Relaxed structures from a DFT study of gaseous Zr(OH)2; name: dihydroxozirconium

They can include metastable forms and fragments. An ion may have rearranged or come apart. Learned potentials proposed many of the starting structures.

The neutral form of Zr(OH)2 (2 H, 2 O and 1 Zr atoms, triplet), relaxed in ωB97X-D3(BJ):
5
pbc="F F F"
Zr -0.631 0.02 -0.186
O -0.037 -1.821 -0.389
H 0.475 -2.625 -0.405
O -0.137 1.826 0.34
H 0.331 2.6 0.639

The cation of Zr(OH)2 (2 H, 2 O and 1 Zr atoms, charge +1, doublet), relaxed in ωB97X-D3(BJ):
5
pbc="F F F"
Zr -1.043 0.028 -0.342
O -0.003 -1.509 -0.382
H 0.708 -2.152 -0.306
O -0.155 1.513 0.33
H 0.493 2.12 0.7

The anion of Zr(OH)2 (2 H, 2 O and 1 Zr atoms, charge -1, doublet), relaxed in ωB97X-D3(BJ):
5
pbc="F F F"
Zr -0.025 0.003 -0.018
O 0.043 -1.952 -0.359
H 0.097 -2.888 -0.511
O -0.057 1.953 0.351
H -0.059 2.884 0.537
